Relaxed structures from a DFT study of a free-standing (-101) film of 12 cation layers cut from monoclinic (P21/c) Hf0.5Zr0.5O2; Hf and Zr in alternate planes, bare

They can include metastable forms, forms that only their symmetry keeps from distorting, and reference structures, such as a clean host or a free molecule. Many lattices were held, and may come from another functional. Learned potentials proposed many of the starting structures, and made any amorphous part.

A film (12 Hf, 48 O and 12 Zr atoms), relaxed in r2SCAN+rVV10:
72
Lattice="5.2088 0 0 0 6.7262 0 0 0 37.6" pbc="T T F"
O 0.13 2.835 7.018
O 1.246 5.865 7.877
Hf 0.195 1.08 8.012
O 4.013 6.229 8.119
Zr 5.161 4.364 8.307
O 1.959 1.366 8.922
O 4.61 2.197 9.397
Zr 2.49 6.069 9.579
O 1.412 4.091 9.78
O 3.885 4.497 10.048
Hf 2.83 2.575 10.32
O 0.723 6.286 10.838
O 3.274 0.596 11.034
Hf 0.228 4.354 11.646
O 1.274 2.392 11.783
Zr 5.007 0.846 12.133
O 3.981 2.854 12.101
O 1.826 4.583 12.891
O 4.444 5.609 12.88
Zr 2.408 2.593 13.637
O 1.352 0.619 13.737
O 3.868 1.074 14.02
Hf 2.827 5.859 14.138
O 0.785 2.813 14.881
O 3.383 3.914 14.851
Hf 0.215 0.859 15.569
O 1.27 5.625 15.695
O 3.965 6.094 15.979
Zr 5.001 4.114 16.115
O 4.39 2.143 16.789
O 1.787 1.092 16.866
Zr 2.396 5.849 17.548
O 1.356 3.866 17.686
O 3.868 4.335 17.962
Hf 2.824 2.371 18.084
O 3.399 0.425 18.774
O 0.794 6.049 18.83
Hf 0.22 4.104 19.521
O 1.264 2.14 19.643
O 3.961 2.609 19.919
Zr 5 0.626 20.057
O 4.391 5.383 20.74
O 1.785 4.331 20.817
Zr 2.396 2.36 21.49
O 1.361 0.38 21.626
O 3.873 0.849 21.91
Hf 2.819 5.615 22.036
O 3.389 3.661 22.723
O 0.777 2.56 22.752
Hf 0.222 0.615 23.468
O 1.263 5.401 23.585
O 3.955 5.855 23.867
Zr 5.012 3.881 23.967
O 1.84 0.867 24.725
O 4.432 1.892 24.715
O 1.376 3.622 25.503
Zr 2.403 5.631 25.473
O 3.877 4.083 25.822
Hf 2.832 2.122 25.959
O 0.665 5.882 26.566
O 3.325 0.19 26.769
Hf 0.225 3.902 27.283
O 1.281 1.982 27.558
O 4.017 2.385 27.824
Zr 5.095 0.408 28.025
O 2.008 4.287 28.199
O 4.568 5.11 28.685
Zr 2.557 2.112 29.296
O 1.409 0.248 29.484
Hf 2.8 5.397 29.588
O 3.85 0.611 29.726
O 2.733 3.643 30.582

A film (12 Hf, 48 O and 12 Zr atoms), relaxed in r2SCAN+rVV10:
72
Lattice="5.2088 0 0 0 6.7262 0 0 0 37" pbc="T T F"
O 2.698 4.58 6.993
O 1.337 0.905 7.632
O 3.814 1.213 7.916
Zr 2.437 2.807 7.923
Hf 2.643 6.216 8.103
O 0.531 3.057 8.647
Hf 0.119 1.032 9.369
O 1.195 5.802 9.505
O 3.077 3.621 9.563
O 3.936 6.138 9.74
Zr 5.006 4.248 10.099
O 1.933 1.254 10.487
O 4.655 2.196 10.9
Zr 2.387 6.049 11.411
O 1.324 4.098 11.552
Hf 2.825 2.574 11.793
O 3.848 4.556 11.884
O 3.302 0.626 12.626
O 0.72 6.287 12.564
O 1.284 2.365 13.425
Hf 0.2 4.312 13.38
O 3.964 2.81 13.719
Zr 4.998 0.873 13.831
O 1.817 4.582 14.589
O 4.426 5.631 14.574
Zr 2.408 2.592 15.272
O 1.353 0.621 15.406
O 3.866 1.089 15.698
Hf 2.823 5.859 15.828
O 0.78 2.812 16.533
O 3.389 3.905 16.515
Hf 0.22 0.864 17.244
O 1.267 5.629 17.372
O 3.966 6.096 17.653
Zr 5.003 4.112 17.775
O 1.801 1.098 18.527
O 4.406 2.142 18.473
Zr 2.399 5.854 19.224
O 1.362 3.869 19.346
O 3.871 4.336 19.628
Hf 2.824 2.376 19.755
O 3.385 0.427 20.465
O 0.784 6.059 20.484
Hf 0.219 4.105 21.171
O 1.262 2.148 21.301
O 3.958 2.617 21.593
Zr 5.012 0.644 21.727
O 1.82 4.333 22.427
O 4.422 5.383 22.41
Zr 2.395 2.363 23.168
O 1.359 0.427 23.28
O 3.888 0.872 23.575
Hf 2.805 5.652 23.62
O 0.699 2.61 24.373
O 3.326 3.676 24.435
O 1.245 5.408 25.116
Hf 0.221 0.663 25.206
O 3.929 5.866 25.448
Zr 4.992 3.914 25.588
O 2.05 1.042 26.102
O 4.538 1.984 26.511
Zr 2.403 5.717 26.902
O 1.334 3.825 27.259
O 0.473 6.341 27.437
O 3.8 4.162 27.494
Hf 2.725 2.207 27.631
O 3.138 0.182 28.353
Hf 0.04 3.749 28.896
Zr 5.043 0.431 29.078
O 1.21 2.025 29.083
O 3.943 2.334 29.368
O 0.097 5.384 30.007
